Relaxed surfaces of CuSb (P63/mmc)

Miller indices refer to the conventional cell with roughly a = 4.1 Å, c = 5.1 Å. A slab's termination, or an adsorbate's site, needn't be the most stable one. Unless it was free, the lattice is the bulk crystal's, which may come from another functional.

A (0001) slab (6 Cu and 6 Sb atoms), relaxed in PBEsol with the first 4 atoms held:
12
Lattice="4.1578 0 0 -2.0789 3.6007 0 0 0 28.1185" pbc="T T F"
Sb 2.079 1.2 12.172
Cu 0 0 13.43
Sb 0 2.4 14.688
Cu 0 0 15.946
Sb 2.079 1.2 7.248
Cu 0 0 8.366
Sb 0 2.4 9.554
Cu 0 0 10.937
Sb 2.079 1.2 17.176
Cu 0 0 18.554
Cu 0 2.4 19.307
Sb 2.079 1.2 20.24
